Relaxed surfaces of LaPd2Ge (Pnma)

Miller indices refer to the conventional cell with roughly a = 7.8 Å, b = 7.1 Å, c = 5.9 Å. A slab's termination, or an adsorbate's site, needn't be the most stable one. Unless it was free, the lattice is the bulk crystal's, which may come from another functional.

A (101) slab with La2 beyond the crystal's formula (Ge12La14Pd24), relaxed in r2SCAN:
50
Lattice="6.9659 0 0 0 9.7487 0 0 0 30.8277" pbc="T T F"
La 1.741 9.091 8.163
La 5.224 7.438 9.092
Ge 1.741 6.387 9.314
La 1.741 3.17 9.373
Pd 3.848 0.76 9.547
Pd 6.601 0.76 9.547
Ge 5.224 3.004 10.379
Pd 3.831 5.159 10.373
Pd 6.618 5.159 10.373
Ge 1.741 0.42 10.976
Pd 0.346 8.003 11.137
Pd 3.137 8.003 11.137
Pd 0.356 2.555 11.938
Pd 3.127 2.555 11.938
Ge 5.224 6.817 12.097
La 5.224 0.3 12.194
La 1.741 5.648 12.493
La 5.224 4.058 13.584
La 1.741 9.421 14
Ge 1.741 2.888 14.094
Pd 3.836 7.225 14.19
Pd 6.613 7.225 14.19
Pd 3.842 1.723 15.011
Pd 6.607 1.723 15.011
Ge 5.224 9.329 15.268
Ge 1.741 6.643 15.56
Pd 0.359 4.5 15.816
Pd 3.124 4.5 15.816
Pd 0.353 8.746 16.638
Pd 3.13 8.746 16.638
Ge 5.224 3.335 16.734
La 5.224 6.55 16.828
La 1.741 2.165 17.244
La 5.224 0.575 18.334
La 1.741 5.923 18.633
Ge 1.741 9.155 18.731
Pd 3.839 3.668 18.89
Pd 6.61 3.668 18.89
Pd 3.829 7.968 19.691
Pd 6.62 7.968 19.691
Ge 5.224 5.802 19.851
Ge 1.741 3.218 20.449
Pd 0.348 1.063 20.455
Pd 3.135 1.063 20.455
Pd 0.365 5.463 21.281
Pd 3.118 5.463 21.281
La 5.224 3.053 21.454
Ge 5.224 9.584 21.514
La 1.741 8.534 21.736
La 5.224 6.881 22.665

A (101) slab with Ge2La4 beyond the crystal's formula (Ge18La20Pd32), relaxed in r2SCAN:
70
Lattice="9.7487 0 0 0 13.9319 0 0 0 27.0515" pbc="T T F"
Ge 0.071 1.762 8.136
La 9.065 4.999 8.546
La 9.06 12.434 8.521
La 7.035 1.759 9.457
La 7.531 8.704 9.528
Ge 6.375 5.117 9.829
La 3.175 5.317 9.812
La 3.171 12.089 9.778
Ge 6.374 12.301 9.785
Pd 0.754 7.311 9.94
Pd 0.758 10.09 9.921
Pd 0.985 0.377 10.013
Pd 0.983 3.136 10.027
Pd 5.23 7.315 10.81
Ge 3.055 8.702 10.771
Pd 5.231 10.101 10.78
Pd 5.088 0.326 10.949
Ge 3.01 1.744 10.966
Pd 5.088 3.157 10.997
Ge 0.414 12.191 11.348
Ge 0.395 5.224 11.411
Pd 8.009 6.612 11.534
Pd 8.025 10.806 11.527
Pd 7.977 13.592 11.622
Pd 7.958 3.834 11.661
Pd 2.559 10.775 12.341
Pd 2.47 3.868 12.404
Pd 2.557 6.625 12.368
Pd 2.466 13.553 12.368
Ge 6.856 8.712 12.537
Ge 6.824 1.733 12.588
La 0.343 8.698 12.574
La 0.251 1.754 12.661
La 5.677 5.256 13.046
La 5.702 12.165 12.979
La 4.071 8.676 14.005
La 4.047 1.767 14.073
La 9.498 12.178 14.391
Ge 2.892 5.22 14.514
La 9.405 5.233 14.478
Ge 2.925 12.199 14.463
Pd 7.279 10.064 14.648
Pd 7.283 0.379 14.683
Pd 7.19 3.157 14.711
Pd 7.191 7.307 14.683
Pd 1.771 0.34 15.429
Pd 1.791 10.098 15.391
Pd 1.724 3.126 15.525
Pd 1.739 7.32 15.518
Ge 9.353 8.708 15.64
Ge 9.335 1.741 15.703
Pd 4.661 10.775 16.055
Ge 6.739 12.188 16.086
Pd 4.661 13.606 16.103
Pd 4.519 6.617 16.241
Pd 4.517 3.83 16.272
Ge 6.693 5.23 16.28
Pd 8.765 10.796 17.025
Pd 8.763 13.555 17.038
Pd 8.991 3.842 17.131
Pd 8.994 6.621 17.111
La 6.574 8.614 17.24
Ge 3.373 8.814 17.223
Ge 3.375 1.631 17.266
La 6.577 1.843 17.273
La 2.218 5.228 17.524
La 2.714 12.173 17.595
La 0.689 1.497 18.53
La 0.684 8.933 18.506
Ge 9.677 12.17 18.916

A (101) slab with Ge2La4 beyond the crystal's formula (Ge24La26Pd44), relaxed in r2SCAN:
94
Lattice="6.9659 0 0 0 19.4975 0 0 0 30.8277" pbc="T T F"
La 1.741 18.743 8.198
La 5.224 7.111 9.086
La 5.224 17.161 9.1
Ge 1.741 16.001 9.326
La 1.741 3.174 9.359
Ge 1.741 6.318 9.417
La 1.741 12.707 9.538
Pd 3.839 0.725 9.553
Pd 6.61 0.725 9.553
Ge 5.224 2.933 10.377
Ge 5.224 12.802 10.37
Pd 3.838 5.078 10.485
Pd 6.611 5.078 10.485
Pd 3.836 14.936 10.472
Pd 6.613 14.936 10.472
Ge 1.741 9.937 10.696
Ge 1.741 0.408 10.982
Pd 0.342 7.88 11.055
Pd 3.141 7.88 11.055
Pd 0.353 17.739 11.124
Pd 3.13 17.739 11.124
Pd 0.358 2.517 11.95
Pd 3.125 2.517 11.95
La 5.224 10.121 11.966
Pd 0.351 12.321 12.018
Pd 3.132 12.321 12.018
Ge 5.224 6.857 12.118
Ge 5.224 16.568 12.1
La 5.224 0.273 12.201
La 1.741 15.361 12.518
La 1.741 5.594 12.607
La 5.224 4.06 13.577
La 5.224 13.789 13.583
La 1.741 9.407 13.878
La 1.741 19.162 13.999
Ge 1.741 2.861 14.111
Ge 1.741 12.607 14.137
Pd 3.84 7.183 14.243
Pd 6.609 7.183 14.243
Pd 3.842 16.973 14.196
Pd 6.607 16.973 14.196
Pd 3.849 1.725 14.999
Pd 6.6 1.725 14.999
Pd 3.841 11.446 15.02
Pd 6.607 11.446 15.02
Ge 5.224 9.311 15.161
Ge 5.224 19.081 15.277
Ge 1.741 16.388 15.551
Ge 1.741 6.66 15.667
Pd 0.358 4.525 15.808
Pd 3.125 4.525 15.808
Pd 0.366 14.246 15.828
Pd 3.117 14.246 15.828
Pd 0.357 8.789 16.585
Pd 3.126 8.789 16.585
Pd 0.359 18.496 16.631
Pd 3.124 18.496 16.631
Ge 5.224 3.365 16.69
Ge 5.224 13.111 16.717
La 5.224 16.307 16.829
La 5.224 6.564 16.949
La 1.741 2.183 17.244
La 1.741 11.911 17.251
La 5.224 10.377 18.221
La 5.224 0.61 18.309
La 1.741 15.698 18.627
Ge 1.741 9.114 18.71
Ge 1.741 18.901 18.728
Pd 3.834 3.651 18.81
Pd 6.615 3.651 18.81
La 1.741 5.85 18.861
Pd 3.841 13.454 18.878
Pd 6.608 13.454 18.878
Pd 3.836 17.73 19.704
Pd 6.613 17.73 19.704
Pd 3.825 8.091 19.773
Pd 6.624 8.091 19.773
Ge 5.224 15.564 19.846
Ge 5.224 6.034 20.132
Pd 0.355 10.893 20.343
Pd 3.128 10.893 20.343
Pd 0.353 1.036 20.356
Pd 3.13 1.036 20.356
Ge 1.741 3.169 20.458
Ge 1.741 13.039 20.451
La 5.224 3.264 21.29
Pd 0.356 15.246 21.275
Pd 3.127 15.246 21.275
Ge 5.224 9.653 21.411
La 5.224 12.798 21.468
Ge 5.224 19.468 21.501
La 1.741 8.861 21.742
La 1.741 18.308 21.728
La 5.224 16.726 22.63

A (101) slab with Ge2La2 beyond the crystal's formula (Ge10La10Pd16), relaxed in r2SCAN:
36
Lattice="6.9659 0 0 0 9.7487 0 0 0 27.0515" pbc="T T F"
Ge 5.224 0.165 8.075
La 1.741 9.095 8.476
La 5.224 7.174 9.441
La 1.741 3.169 9.766
Ge 1.741 6.394 9.81
Pd 3.824 0.948 9.98
Pd 6.625 0.948 9.98
Ge 5.224 3.029 10.91
Pd 3.816 5.151 10.901
Pd 6.632 5.151 10.901
Ge 1.741 0.398 11.374
Pd 0.355 7.98 11.582
Pd 3.128 7.98 11.582
Pd 0.358 2.497 12.373
Pd 3.125 2.497 12.373
La 5.224 0.286 12.628
Ge 5.224 6.854 12.559
La 1.741 5.676 13.012
La 5.224 4.073 14.04
La 1.741 9.463 14.423
Ge 1.741 2.895 14.493
Pd 3.841 7.252 14.679
Pd 6.608 7.252 14.679
Pd 3.838 1.769 15.47
Pd 6.611 1.769 15.47
Ge 5.224 9.351 15.677
Ge 1.741 6.72 16.141
Pd 0.334 4.598 16.151
Pd 3.149 4.598 16.151
Pd 0.341 8.8 17.071
Pd 3.142 8.8 17.071
Ge 5.224 3.355 17.241
La 5.224 6.58 17.286
La 1.741 2.574 17.61
La 5.224 0.654 18.576
Ge 1.741 9.584 18.976

A (101) slab with Ge2La2 beyond the crystal's formula (Ge12La12Pd20), relaxed in r2SCAN:
44
Lattice="6.9659 0 0 0 9.7487 0 0 0 28.5573" pbc="T T F"
La 5.224 7.053 7.971
Ge 1.741 6.138 8.336
La 1.741 2.94 8.384
Ge 5.224 2.94 9.227
Pd 3.84 5.065 9.442
Pd 6.609 5.065 9.442
Ge 1.741 0.189 9.603
Pd 0.353 7.86 9.904
Pd 3.13 7.86 9.904
La 5.224 0.318 10.843
Pd 0.355 2.51 10.892
Pd 3.128 2.51 10.892
Ge 5.224 6.832 10.977
La 1.741 5.557 11.507
La 5.224 4.028 12.438
La 1.741 9.407 12.749
Ge 1.741 2.834 13.02
Pd 3.847 7.183 13.11
Pd 6.601 7.183 13.11
Pd 3.847 1.693 13.874
Pd 6.602 1.693 13.874
Ge 5.224 9.31 14.035
Ge 1.741 6.661 14.523
Pd 0.364 4.529 14.684
Pd 3.119 4.529 14.684
Pd 0.364 8.789 15.447
Pd 3.119 8.789 15.447
Ge 5.224 3.389 15.537
La 5.224 6.565 15.808
La 1.741 2.195 16.119
La 5.224 0.666 17.051
Ge 1.741 9.14 17.58
Pd 3.838 3.713 17.665
Pd 6.611 3.713 17.665
La 1.741 5.904 17.714
Pd 3.836 8.111 18.653
Pd 6.613 8.111 18.653
Ge 5.224 6.033 18.954
Pd 0.357 1.158 19.115
Pd 3.126 1.158 19.115
Ge 1.741 3.282 19.331
Ge 5.224 0.085 20.222
La 5.224 3.282 20.174
La 1.741 8.919 20.586

A (101) slab with La2Pd6 beyond the crystal's formula (Ge10La12Pd26), relaxed in r2SCAN:
48
Lattice="6.9659 0 0 0 9.7487 0 0 0 28.5573" pbc="T T F"
La 5.224 7.654 8.007
La 1.741 3.229 8.236
Pd 1.741 6.256 8.286
Pd 3.87 0.855 8.545
Pd 6.579 0.855 8.545
Ge 5.224 2.943 9.277
Pd 3.882 5.088 9.356
Pd 6.567 5.088 9.356
Ge 1.741 0.345 9.66
Pd 0.337 8.013 10.002
Pd 3.146 8.013 10.002
Pd 0.37 2.552 10.846
Pd 3.112 2.552 10.846
Ge 5.224 6.804 10.943
La 5.224 0.296 11.097
La 1.741 5.603 11.317
La 5.224 4.059 12.442
La 1.741 9.415 12.798
Ge 1.741 2.865 12.983
Pd 3.853 7.245 13.061
Pd 6.596 7.245 13.061
Pd 3.843 1.716 13.888
Pd 6.606 1.716 13.888
Ge 5.224 9.326 14.187
Ge 1.741 6.646 14.37
Pd 0.36 4.507 14.669
Pd 3.123 4.507 14.669
Pd 0.37 8.727 15.496
Pd 3.113 8.727 15.496
Ge 5.224 3.358 15.574
La 5.224 6.556 15.759
La 1.741 2.164 16.116
La 5.224 0.62 17.24
La 1.741 5.926 17.46
Ge 1.741 9.168 17.615
Pd 3.853 3.671 17.711
Pd 6.595 3.671 17.711
Pd 3.82 7.958 18.555
Pd 6.629 7.958 18.555
Ge 5.224 5.878 18.897
Pd 0.399 1.135 19.201
Pd 3.084 1.135 19.201
Ge 1.741 3.279 19.28
Pd 0.387 5.368 20.012
Pd 3.096 5.368 20.012
La 5.224 2.993 20.321
Pd 5.224 9.715 20.272
La 1.741 8.317 20.551
